Relaxed structures from a DFT study of the Σ97 (940)[001] symmetric tilt grain boundary in fcc Cu

They can include metastable forms and reference structures, such as a clean host or a free molecule. Learned potentials proposed many of the starting structures, and made any amorphous part.

One form of the boundary (Cu158), relaxed in r2SCAN:
158
Lattice="3.5757 0 0 1.7878 17.6081 0 0 0 29.3092" pbc="T T T"
Cu 0.894 0.809 0.205
Cu 2.682 4.784 0.439
Cu 0.894 8.804 0.57
Cu 2.682 12.824 0.7
Cu 4.47 16.799 0.934
Cu 0.894 3.155 1.15
Cu 2.682 7.152 1.333
Cu 4.47 11.184 1.428
Cu 2.682 15.182 1.639
Cu 2.682 1.527 1.86
Cu 0.894 5.513 2.07
Cu 2.682 9.538 2.167
Cu 4.47 13.564 2.323
Cu 2.682 17.513 2.598
Cu 2.682 3.886 2.791
Cu 0.894 7.876 2.935
Cu 2.682 11.917 3.039
Cu 4.47 15.898 3.321
Cu 0.894 2.27 3.483
Cu 2.682 6.229 3.714
Cu 4.47 10.259 3.784
Cu 2.682 14.296 3.999
Cu 2.682 0.631 4.232
Cu 0.894 4.615 4.437
Cu 2.682 8.614 4.505
Cu 4.47 12.677 4.618
Cu 2.682 16.606 5.015
Cu 2.682 3.008 5.169
Cu 0.894 6.934 5.319
Cu 2.682 10.946 5.357
Cu 4.47 14.999 5.71
Cu 0.894 1.429 5.78
Cu 2.682 5.342 6.193
Cu 4.47 9.321 6.213
Cu 2.682 13.362 6.335
Cu 4.47 17.288 6.591
Cu 0.894 3.731 6.738
Cu 2.682 7.732 6.762
Cu 4.47 11.681 6.772
Cu 0.894 0.544 7.897
Cu 2.682 2.276 7.897
Cu 0.894 6.17 7.897
Cu 2.682 10.138 7.897
Cu 4.47 13.924 7.897
Cu 2.682 15.675 7.897
Cu 2.682 7.732 9.031
Cu 4.47 11.681 9.022
Cu 0.894 3.731 9.056
Cu 4.47 17.288 9.202
Cu 2.682 13.362 9.459
Cu 2.682 5.342 9.601
Cu 4.47 9.321 9.58
Cu 0.894 1.429 10.014
Cu 4.47 14.999 10.084
Cu 2.682 10.946 10.437
Cu 0.894 6.934 10.475
Cu 2.682 3.008 10.625
Cu 2.682 16.606 10.779
Cu 4.47 12.677 11.176
Cu 2.682 8.614 11.289
Cu 0.894 4.615 11.357
Cu 2.682 0.631 11.562
Cu 2.682 14.296 11.795
Cu 4.47 10.259 12.01
Cu 2.682 6.229 12.08
Cu 0.894 2.27 12.311
Cu 4.47 15.898 12.472
Cu 2.682 11.917 12.755
Cu 0.894 7.876 12.859
Cu 2.682 3.886 13.002
Cu 2.682 17.513 13.196
Cu 4.47 13.564 13.471
Cu 2.682 9.538 13.626
Cu 0.894 5.513 13.724
Cu 2.682 1.527 13.934
Cu 2.682 15.182 14.154
Cu 4.47 11.184 14.365
Cu 2.682 7.152 14.461
Cu 0.894 3.155 14.644
Cu 4.47 16.799 14.86
Cu 2.682 12.824 15.094
Cu 0.894 8.804 15.224
Cu 2.682 4.784 15.355
Cu 0.894 0.809 15.589
Cu 4.47 14.453 15.804
Cu 2.682 10.456 15.988
Cu 0.894 6.425 16.083
Cu 2.682 2.426 16.294
Cu 2.682 16.081 16.515
Cu 4.47 12.095 16.724
Cu 2.682 8.07 16.822
Cu 0.894 4.044 16.978
Cu 2.682 0.095 17.252
Cu 2.682 13.722 17.446
Cu 4.47 9.733 17.589
Cu 2.682 5.691 17.694
Cu 0.894 1.71 17.976
Cu 4.47 15.338 18.137
Cu 0.894 7.349 18.439
Cu 2.682 11.38 18.368
Cu 2.682 3.312 18.653
Cu 2.682 16.977 18.886
Cu 4.47 12.993 19.092
Cu 2.682 8.995 19.16
Cu 0.894 4.931 19.272
Cu 2.682 1.002 19.67
Cu 2.682 14.6 19.824
Cu 2.682 6.662 20.011
Cu 4.47 10.674 19.973
Cu 0.894 2.609 20.364
Cu 4.47 16.179 20.434
Cu 2.682 12.266 20.847
Cu 0.894 8.287 20.868
Cu 2.682 4.246 20.99
Cu 0.894 0.32 21.246
Cu 0.894 5.927 21.427
Cu 2.682 9.876 21.417
Cu 4.47 13.877 21.392
Cu 2.682 1.933 22.551
Cu 0.894 3.684 22.551
Cu 2.682 7.47 22.551
Cu 4.47 11.438 22.551
Cu 2.682 15.332 22.551
Cu 4.47 17.064 22.551
Cu 0.894 5.927 23.676
Cu 2.682 9.876 23.686
Cu 4.47 13.877 23.711
Cu 0.894 0.32 23.857
Cu 2.682 4.246 24.113
Cu 0.894 8.287 24.235
Cu 2.682 12.266 24.256
Cu 0.894 2.609 24.739
Cu 4.47 16.179 24.669
Cu 2.682 6.662 25.092
Cu 4.47 10.674 25.13
Cu 2.682 14.6 25.279
Cu 2.682 1.002 25.433
Cu 0.894 4.931 25.831
Cu 2.682 8.995 25.943
Cu 4.47 12.993 26.011
Cu 2.682 16.977 26.217
Cu 2.682 3.312 26.45
Cu 0.894 7.349 26.664
Cu 2.682 11.38 26.735
Cu 4.47 15.338 26.966
Cu 0.894 1.71 27.127
Cu 2.682 5.691 27.409
Cu 4.47 9.733 27.514
Cu 2.682 13.722 27.657
Cu 2.682 0.095 27.851
Cu 0.894 4.044 28.125
Cu 2.682 8.07 28.281
Cu 4.47 12.095 28.379
Cu 2.682 16.081 28.588
Cu 2.682 2.426 28.809
Cu 0.894 6.425 29.02
Cu 2.682 10.456 29.115
Cu 4.47 14.453 29.298

One form of the boundary (Cu158), relaxed in r2SCAN:
158
Lattice="3.5757 0 0 1.7878 17.6081 0 0 0 29.309" pbc="T T T"
Cu 1.788 12.848 0.104
Cu 3.576 16.874 0.26
Cu 3.576 3.291 0.357
Cu 1.788 7.277 0.567
Cu 3.576 11.23 0.788
Cu 1.788 15.229 0.999
Cu 1.788 1.652 1.094
Cu 3.576 5.649 1.277
Cu 1.788 9.613 1.493
Cu 3.576 13.588 1.727
Cu 0 0 1.857
Cu 1.788 4.02 1.988
Cu 3.576 7.995 2.222
Cu 1.788 11.959 2.438
Cu 3.576 15.956 2.621
Cu 3.576 2.379 2.716
Cu 1.788 6.378 2.927
Cu 3.576 10.331 3.148
Cu 1.788 14.317 3.358
Cu 1.788 0.734 3.455
Cu 3.576 4.76 3.611
Cu 1.788 8.709 3.886
Cu 3.576 12.69 4.079
Cu 1.788 16.679 4.222
Cu 1.788 3.113 4.327
Cu 3.576 7.093 4.609
Cu 1.788 11.074 4.77
Cu 3.576 15.032 5.002
Cu 3.576 1.455 5.072
Cu 1.788 5.492 5.287
Cu 3.576 9.435 5.52
Cu 1.788 13.419 5.725
Cu 3.576 17.417 5.793
Cu 3.576 3.873 5.906
Cu 1.788 7.802 6.303
Cu 3.576 11.812 6.457
Cu 1.788 2.142 6.644
Cu 1.788 15.738 6.607
Cu 3.576 6.194 6.998
Cu 1.788 10.233 7.068
Cu 3.576 0.517 7.501
Cu 3.576 14.146 7.481
Cu 1.788 4.558 7.623
Cu 3.576 8.484 7.879
Cu 1.788 12.535 8.026
Cu 3.576 2.877 8.06
Cu 3.576 16.536 8.05
Cu 1.788 1.334 9.185
Cu 3.576 5.12 9.185
Cu 1.788 6.871 9.185
Cu 1.788 9.348 9.185
Cu 3.576 11.079 9.185
Cu 1.788 14.974 9.185
Cu 3.576 2.877 10.309
Cu 1.788 12.535 10.344
Cu 3.576 16.536 10.319
Cu 3.576 8.484 10.49
Cu 1.788 4.558 10.747
Cu 3.576 0.517 10.868
Cu 3.576 14.146 10.889
Cu 1.788 10.233 11.302
Cu 3.576 6.194 11.372
Cu 1.788 2.142 11.725
Cu 1.788 15.738 11.763
Cu 3.576 11.812 11.912
Cu 1.788 7.802 12.066
Cu 3.576 3.873 12.464
Cu 1.788 13.419 12.644
Cu 3.576 17.417 12.576
Cu 3.576 9.435 12.85
Cu 1.788 5.492 13.083
Cu 3.576 1.455 13.297
Cu 3.576 15.032 13.368
Cu 1.788 11.074 13.599
Cu 3.576 7.093 13.76
Cu 1.788 3.113 14.042
Cu 1.788 16.679 14.147
Cu 3.576 12.69 14.29
Cu 1.788 8.709 14.484
Cu 3.576 4.76 14.759
Cu 1.788 0.734 14.914
Cu 1.788 14.317 15.012
Cu 3.576 10.331 15.221
Cu 1.788 6.378 15.442
Cu 3.576 2.379 15.653
Cu 3.576 15.956 15.748
Cu 1.788 11.959 15.932
Cu 3.576 7.995 16.147
Cu 1.788 4.02 16.381
Cu 0 0 16.512
Cu 3.576 13.588 16.643
Cu 1.788 9.613 16.877
Cu 3.576 5.649 17.092
Cu 1.788 1.652 17.275
Cu 1.788 15.229 17.371
Cu 3.576 11.23 17.582
Cu 1.788 7.277 17.802
Cu 3.576 3.291 18.012
Cu 3.576 16.874 18.11
Cu 1.788 12.848 18.265
Cu 3.576 8.899 18.54
Cu 1.788 4.918 18.734
Cu 3.576 0.929 18.877
Cu 3.576 14.495 18.982
Cu 1.788 10.515 19.264
Cu 3.576 6.534 19.425
Cu 1.788 2.576 19.656
Cu 1.788 16.153 19.727
Cu 3.576 12.116 19.941
Cu 1.788 8.173 20.174
Cu 1.788 0.191 20.447
Cu 3.576 4.189 20.38
Cu 1.788 13.735 20.56
Cu 3.576 9.806 20.958
Cu 1.788 5.796 21.111
Cu 3.576 1.87 21.261
Cu 3.576 15.466 21.299
Cu 3.576 7.375 21.722
Cu 1.788 11.414 21.652
Cu 1.788 3.462 22.135
Cu 1.788 17.091 22.156
Cu 3.576 13.05 22.277
Cu 1.788 9.124 22.534
Cu 1.788 1.072 22.705
Cu 3.576 5.073 22.68
Cu 1.788 14.731 22.714
Cu 3.576 2.634 23.839
Cu 1.788 6.529 23.839
Cu 3.576 8.26 23.839
Cu 3.576 10.738 23.839
Cu 1.788 12.488 23.839
Cu 3.576 16.274 23.839
Cu 1.788 1.072 24.974
Cu 3.576 5.073 24.998
Cu 1.788 14.731 24.964
Cu 1.788 9.124 25.145
Cu 3.576 13.05 25.401
Cu 1.788 3.462 25.543
Cu 1.788 17.091 25.523
Cu 3.576 7.375 25.956
Cu 1.788 11.414 26.026
Cu 3.576 1.87 26.417
Cu 3.576 15.466 26.379
Cu 1.788 5.796 26.567
Cu 3.576 9.806 26.721
Cu 1.788 13.735 27.118
Cu 1.788 0.191 27.231
Cu 3.576 4.189 27.299
Cu 1.788 8.173 27.504
Cu 3.576 12.116 27.737
Cu 1.788 2.576 28.022
Cu 1.788 16.153 27.952
Cu 3.576 6.534 28.253
Cu 1.788 10.515 28.415
Cu 3.576 14.495 28.697
Cu 3.576 0.929 28.801
Cu 1.788 4.918 28.945
Cu 3.576 8.899 29.138

One form of the boundary (Cu156), relaxed in r2SCAN:
156
Lattice="3.5757 0 0 1.7878 17.6081 0 0 0 28.9953" pbc="T T T"
Cu 3.576 11.009 0.032
Cu 1.788 1.478 0.143
Cu 1.788 15.022 0.11
Cu 3.576 5.525 0.344
Cu 1.788 9.408 0.742
Cu 3.576 13.398 0.844
Cu 1.788 17.433 0.863
Cu 1.788 3.91 0.953
Cu 3.576 7.81 1.447
Cu 3.576 2.166 1.699
Cu 1.788 11.725 1.653
Cu 3.576 15.74 1.682
Cu 1.788 6.233 2.071
Cu 3.576 10.129 2.515
Cu 1.788 0.538 2.564
Cu 1.788 14.142 2.566
Cu 3.576 4.586 2.67
Cu 1.788 2.911 3.103
Cu 1.788 8.504 3.059
Cu 3.576 12.532 3.093
Cu 1.788 16.549 3.097
Cu 3.576 1.362 4.225
Cu 1.788 5.167 4.225
Cu 3.576 6.978 4.225
Cu 1.788 10.954 4.225
Cu 3.576 14.997 4.225
Cu 1.788 2.911 5.348
Cu 1.788 8.504 5.391
Cu 3.576 12.532 5.358
Cu 1.788 16.549 5.354
Cu 3.576 4.586 5.781
Cu 1.788 0.538 5.887
Cu 3.576 10.129 5.936
Cu 1.788 14.142 5.885
Cu 1.788 6.233 6.38
Cu 3.576 2.166 6.752
Cu 1.788 11.725 6.797
Cu 3.576 15.74 6.769
Cu 3.576 7.81 7.004
Cu 1.788 3.91 7.498
Cu 3.576 13.398 7.606
Cu 1.788 17.433 7.588
Cu 1.788 9.408 7.709
Cu 3.576 5.525 8.107
Cu 1.788 1.478 8.308
Cu 1.788 15.022 8.341
Cu 3.576 11.009 8.419
Cu 1.788 7.111 8.755
Cu 3.576 3.143 9.066
Cu 3.576 16.681 9.129
Cu 1.788 12.641 9.181
Cu 3.576 8.702 9.417
Cu 1.788 4.796 9.796
Cu 3.576 0.747 9.905
Cu 3.576 14.292 9.949
Cu 1.788 10.3 10.103
Cu 3.576 6.407 10.472
Cu 1.788 2.402 10.653
Cu 1.788 15.944 10.701
Cu 3.576 11.915 10.801
Cu 1.788 8.007 11.137
Cu 3.576 4.056 11.406
Cu 1.788 0 11.474
Cu 1.788 13.552 11.543
Cu 3.576 9.601 11.812
Cu 1.788 5.693 12.147
Cu 3.576 1.664 12.247
Cu 3.576 15.206 12.295
Cu 1.788 11.201 12.477
Cu 3.576 7.308 12.845
Cu 1.788 3.316 12.999
Cu 1.788 16.861 13.043
Cu 3.576 12.812 13.153
Cu 1.788 8.906 13.532
Cu 1.788 0.927 13.819
Cu 3.576 4.968 13.768
Cu 1.788 14.465 13.883
Cu 3.576 10.497 14.194
Cu 1.788 6.599 14.53
Cu 3.576 2.586 14.607
Cu 3.576 16.13 14.641
Cu 1.788 12.083 14.842
Cu 3.576 8.2 15.239
Cu 1.788 4.21 15.342
Cu 3.576 0.175 15.36
Cu 3.576 13.698 15.45
Cu 1.788 9.799 15.945
Cu 1.788 1.869 16.179
Cu 3.576 5.883 16.151
Cu 1.788 15.442 16.197
Cu 3.576 11.375 16.568
Cu 1.788 7.479 17.013
Cu 3.576 3.466 17.064
Cu 3.576 17.07 17.062
Cu 1.788 13.022 17.168
Cu 3.576 1.059 17.595
Cu 1.788 5.076 17.591
Cu 3.576 9.104 17.557
Cu 3.576 14.697 17.601
Cu 1.788 2.611 18.723
Cu 3.576 6.654 18.723
Cu 1.788 10.63 18.723
Cu 3.576 12.441 18.723
Cu 1.788 16.246 18.723
Cu 3.576 14.697 19.845
Cu 3.576 1.059 19.851
Cu 1.788 5.076 19.855
Cu 3.576 9.104 19.889
Cu 1.788 13.022 20.278
Cu 3.576 3.466 20.382
Cu 1.788 7.479 20.433
Cu 3.576 17.07 20.384
Cu 3.576 11.375 20.878
Cu 1.788 15.442 21.249
Cu 1.788 1.869 21.267
Cu 3.576 5.883 21.295
Cu 1.788 9.799 21.501
Cu 3.576 13.698 21.996
Cu 3.576 0.175 22.086
Cu 1.788 4.21 22.104
Cu 3.576 8.2 22.207
Cu 1.788 12.083 22.604
Cu 3.576 2.586 22.839
Cu 3.576 16.13 22.805
Cu 1.788 6.599 22.916
Cu 3.576 10.497 23.253
Cu 1.788 0.927 23.627
Cu 1.788 14.465 23.563
Cu 3.576 4.968 23.678
Cu 1.788 8.906 23.914
Cu 3.576 12.812 24.293
Cu 1.788 3.316 24.447
Cu 1.788 16.861 24.403
Cu 3.576 7.308 24.601
Cu 1.788 11.201 24.969
Cu 3.576 1.664 25.199
Cu 3.576 15.206 25.151
Cu 1.788 5.693 25.299
Cu 3.576 9.601 25.634
Cu 1.788 13.552 25.903
Cu 1.788 0 25.972
Cu 3.576 4.056 26.04
Cu 1.788 8.007 26.309
Cu 3.576 11.915 26.645
Cu 1.788 15.944 26.745
Cu 1.788 2.402 26.793
Cu 3.576 6.407 26.974
Cu 1.788 10.3 27.343
Cu 3.576 0.747 27.541
Cu 3.576 14.292 27.497
Cu 1.788 4.796 27.65
Cu 3.576 8.702 28.029
Cu 1.788 12.641 28.266
Cu 3.576 16.681 28.317
Cu 3.576 3.143 28.38
Cu 1.788 7.111 28.691

One form of the boundary (Cu156), relaxed in r2SCAN:
156
Lattice="3.5757 0 0 1.7878 17.6081 0 0 0 28.9507" pbc="T T T"
Cu 4.47 14.843 0.13
Cu 0.894 1.278 0.246
Cu 2.682 5.291 0.392
Cu 4.47 9.262 0.605
Cu 2.682 13.225 0.816
Cu 4.47 17.238 0.985
Cu 0.894 3.664 1.098
Cu 2.682 7.623 1.343
Cu 4.47 11.608 1.51
Cu 2.682 15.587 1.735
Cu 2.682 2.021 1.838
Cu 0.894 6 2.063
Cu 2.682 9.985 2.231
Cu 4.47 13.944 2.476
Cu 0.894 0.37 2.588
Cu 2.682 4.383 2.757
Cu 0.894 8.346 2.969
Cu 2.682 12.317 3.182
Cu 4.47 16.33 3.327
Cu 0.894 2.765 3.444
Cu 2.682 6.714 3.722
Cu 4.47 10.7 3.888
Cu 2.682 14.669 4.085
Cu 2.682 1.114 4.178
Cu 0.894 5.096 4.446
Cu 2.682 9.084 4.582
Cu 4.47 13.024 4.846
Cu 2.682 17.058 4.934
Cu 2.682 3.497 5.122
Cu 0.894 7.441 5.346
Cu 2.682 11.416 5.556
Cu 0.894 1.88 5.745
Cu 4.47 15.412 5.651
Cu 2.682 5.808 6.139
Cu 4.47 9.815 6.276
Cu 2.682 0.141 6.494
Cu 2.682 13.728 6.455
Cu 0.894 4.203 6.836
Cu 2.682 8.236 6.889
Cu 4.47 12.137 7.32
Cu 2.682 16.122 7.358
Cu 2.682 2.566 7.462
Cu 0.894 6.496 7.718
Cu 0.894 0.884 7.9
Cu 2.682 10.527 7.861
Cu 4.47 14.526 7.893
Cu 0.894 3.13 9.024
Cu 2.682 4.888 9.024
Cu 2.682 7.374 9.024
Cu 4.47 9.093 9.024
Cu 2.682 12.966 9.024
Cu 4.47 16.947 9.024
Cu 0.894 0.884 10.149
Cu 2.682 10.527 10.188
Cu 4.47 14.526 10.156
Cu 0.894 6.496 10.331
Cu 2.682 2.566 10.587
Cu 4.47 12.137 10.729
Cu 2.682 16.122 10.691
Cu 0.894 4.203 11.213
Cu 2.682 8.236 11.159
Cu 2.682 0.141 11.555
Cu 2.682 13.728 11.594
Cu 4.47 9.815 11.773
Cu 2.682 5.808 11.91
Cu 0.894 1.88 12.304
Cu 4.47 15.412 12.398
Cu 2.682 11.416 12.493
Cu 0.894 7.441 12.703
Cu 2.682 3.497 12.927
Cu 2.682 17.058 13.115
Cu 4.47 13.024 13.203
Cu 2.682 9.084 13.467
Cu 0.894 5.096 13.603
Cu 2.682 1.114 13.87
Cu 2.682 14.669 13.964
Cu 4.47 10.7 14.161
Cu 2.682 6.714 14.327
Cu 0.894 2.765 14.605
Cu 4.47 16.33 14.722
Cu 2.682 12.317 14.867
Cu 0.894 8.346 15.08
Cu 2.682 4.383 15.292
Cu 0.894 0.37 15.46
Cu 4.47 13.944 15.573
Cu 2.682 9.985 15.818
Cu 0.894 6 15.986
Cu 2.682 2.021 16.211
Cu 2.682 15.587 16.313
Cu 4.47 11.608 16.539
Cu 2.682 7.623 16.706
Cu 0.894 3.664 16.951
Cu 4.47 17.238 17.064
Cu 2.682 13.225 17.233
Cu 4.47 9.262 17.444
Cu 2.682 5.291 17.657
Cu 0.894 1.278 17.802
Cu 4.47 14.843 17.919
Cu 2.682 10.894 18.197
Cu 0.894 6.908 18.363
Cu 2.682 2.939 18.56
Cu 2.682 16.494 18.654
Cu 4.47 12.512 18.921
Cu 2.682 8.524 19.057
Cu 0.894 4.584 19.321
Cu 2.682 0.55 19.41
Cu 2.682 14.111 19.597
Cu 4.47 10.167 19.821
Cu 2.682 6.192 20.031
Cu 0.894 2.196 20.126
Cu 4.47 15.728 20.221
Cu 2.682 11.8 20.614
Cu 0.894 7.793 20.751
Cu 2.682 3.88 20.931
Cu 2.682 17.467 20.97
Cu 4.47 13.405 21.312
Cu 2.682 9.372 21.365
Cu 2.682 1.486 21.834
Cu 0.894 5.472 21.795
Cu 2.682 15.042 21.938
Cu 4.47 11.112 22.193
Cu 2.682 7.081 22.336
Cu 0.894 3.082 22.369
Cu 4.47 16.724 22.375
Cu 0.894 0.661 23.5
Cu 2.682 4.642 23.5
Cu 0.894 8.515 23.5
Cu 2.682 10.234 23.5
Cu 2.682 12.72 23.5
Cu 4.47 14.478 23.5
Cu 0.894 3.082 24.631
Cu 4.47 16.724 24.624
Cu 2.682 7.081 24.663
Cu 4.47 11.112 24.806
Cu 2.682 15.042 25.062
Cu 2.682 1.486 25.166
Cu 0.894 5.472 25.205
Cu 2.682 9.372 25.635
Cu 4.47 13.405 25.688
Cu 2.682 17.467 26.03
Cu 2.682 3.88 26.069
Cu 0.894 7.793 26.249
Cu 2.682 11.8 26.386
Cu 4.47 15.728 26.779
Cu 0.894 2.196 26.873
Cu 2.682 6.192 26.969
Cu 4.47 10.167 27.178
Cu 2.682 14.111 27.402
Cu 2.682 0.55 27.59
Cu 0.894 4.584 27.679
Cu 2.682 8.524 27.943
Cu 4.47 12.512 28.078
Cu 2.682 16.494 28.346
Cu 2.682 2.939 28.439
Cu 0.894 6.908 28.637
Cu 2.682 10.894 28.802

One form of the boundary (Cu158), relaxed in r2SCAN:
158
Lattice="3.5757 0 0 1.7878 17.6081 0 0 0 29.3092" pbc="T T T"
Cu 3.576 11.959 0.015
Cu 1.788 15.956 0.198
Cu 1.788 2.379 0.294
Cu 3.576 6.378 0.505
Cu 1.788 10.331 0.725
Cu 3.576 14.317 0.935
Cu 3.576 0.734 1.033
Cu 1.788 4.76 1.188
Cu 3.576 8.709 1.463
Cu 1.788 12.69 1.657
Cu 3.576 16.679 1.8
Cu 3.576 3.113 1.905
Cu 1.788 7.093 2.187
Cu 3.576 11.074 2.348
Cu 1.788 1.455 2.65
Cu 1.788 15.032 2.579
Cu 3.576 5.492 2.864
Cu 1.788 9.435 3.097
Cu 3.576 13.419 3.302
Cu 1.788 17.417 3.37
Cu 1.788 3.873 3.483
Cu 3.576 7.802 3.881
Cu 1.788 11.812 4.034
Cu 3.576 2.142 4.222
Cu 3.576 15.738 4.184
Cu 1.788 6.195 4.575
Cu 3.576 10.233 4.645
Cu 1.788 0.517 5.079
Cu 1.788 14.146 5.058
Cu 3.576 4.558 5.2
Cu 1.788 8.484 5.457
Cu 1.788 2.877 5.637
Cu 3.576 12.535 5.603
Cu 1.788 16.536 5.628
Cu 3.576 1.334 6.762
Cu 1.788 5.12 6.762
Cu 3.576 6.87 6.762
Cu 3.576 9.348 6.762
Cu 1.788 11.079 6.762
Cu 3.576 14.974 6.762
Cu 1.788 2.877 7.887
Cu 3.576 12.535 7.921
Cu 1.788 16.536 7.897
Cu 1.788 8.484 8.068
Cu 3.576 4.558 8.324
Cu 1.788 0.517 8.446
Cu 1.788 14.146 8.466
Cu 1.788 6.195 8.949
Cu 3.576 10.233 8.879
Cu 3.576 2.142 9.302
Cu 3.576 15.738 9.34
Cu 1.788 11.812 9.49
Cu 3.576 7.802 9.644
Cu 1.788 3.873 10.041
Cu 3.576 13.419 10.222
Cu 1.788 17.417 10.154
Cu 1.788 9.435 10.427
Cu 3.576 5.492 10.66
Cu 1.788 1.455 10.875
Cu 1.788 15.032 10.945
Cu 3.576 11.074 11.176
Cu 1.788 7.093 11.338
Cu 3.576 3.113 11.62
Cu 3.576 16.679 11.724
Cu 1.788 12.69 11.868
Cu 3.576 8.709 12.061
Cu 1.788 4.76 12.336
Cu 3.576 0.734 12.492
Cu 3.576 14.317 12.589
Cu 1.788 10.331 12.799
Cu 3.576 6.378 13.02
Cu 1.788 2.379 13.231
Cu 1.788 15.956 13.326
Cu 3.576 11.959 13.509
Cu 1.788 7.995 13.725
Cu 3.576 4.02 13.959
Cu 1.788 0 14.089
Cu 1.788 13.588 14.22
Cu 3.576 9.613 14.454
Cu 1.788 5.649 14.67
Cu 3.576 1.652 14.853
Cu 3.576 15.229 14.948
Cu 1.788 11.23 15.159
Cu 3.576 7.277 15.38
Cu 1.788 3.291 15.59
Cu 1.788 16.874 15.687
Cu 3.576 12.848 15.843
Cu 1.788 8.899 16.118
Cu 3.576 4.918 16.311
Cu 1.788 0.929 16.454
Cu 1.788 14.495 16.559
Cu 3.576 10.515 16.841
Cu 1.788 6.534 17.003
Cu 3.576 2.576 17.234
Cu 3.576 16.153 17.304
Cu 1.788 12.116 17.519
Cu 3.576 8.173 17.752
Cu 3.576 0.191 18.025
Cu 1.788 4.189 17.957
Cu 3.576 13.735 18.138
Cu 1.788 9.806 18.535
Cu 3.576 5.796 18.689
Cu 1.788 1.87 18.839
Cu 1.788 15.466 18.876
Cu 3.576 11.414 19.23
Cu 1.788 7.375 19.3
Cu 3.576 3.462 19.713
Cu 3.576 17.091 19.733
Cu 1.788 13.05 19.855
Cu 3.576 9.124 20.111
Cu 3.576 1.072 20.282
Cu 1.788 5.073 20.258
Cu 3.576 14.731 20.292
Cu 1.788 2.634 21.417
Cu 3.576 6.529 21.417
Cu 1.788 8.26 21.417
Cu 1.788 10.738 21.417
Cu 3.576 12.488 21.417
Cu 1.788 16.274 21.417
Cu 3.576 14.731 22.541
Cu 3.576 1.072 22.551
Cu 1.788 5.073 22.576
Cu 3.576 9.124 22.722
Cu 1.788 13.05 22.979
Cu 3.576 3.462 23.121
Cu 3.576 17.091 23.1
Cu 1.788 7.375 23.534
Cu 3.576 11.414 23.604
Cu 1.788 1.87 23.995
Cu 1.788 15.466 23.957
Cu 3.576 5.796 24.144
Cu 1.788 9.806 24.298
Cu 3.576 13.735 24.696
Cu 3.576 0.191 24.808
Cu 1.788 4.189 24.876
Cu 3.576 8.173 25.082
Cu 1.788 12.116 25.315
Cu 3.576 16.153 25.529
Cu 3.576 2.576 25.6
Cu 1.788 6.534 25.831
Cu 3.576 10.515 25.992
Cu 1.788 14.495 26.274
Cu 1.788 0.929 26.379
Cu 3.576 4.918 26.522
Cu 1.788 8.899 26.716
Cu 3.576 12.848 26.991
Cu 1.788 16.874 27.146
Cu 1.788 3.291 27.244
Cu 3.576 7.277 27.453
Cu 1.788 11.23 27.674
Cu 3.576 15.229 27.885
Cu 3.576 1.652 27.981
Cu 1.788 5.649 28.164
Cu 3.576 9.613 28.379
Cu 1.788 13.588 28.613
Cu 1.788 0 28.744
Cu 3.576 4.02 28.875
Cu 1.788 7.995 29.109
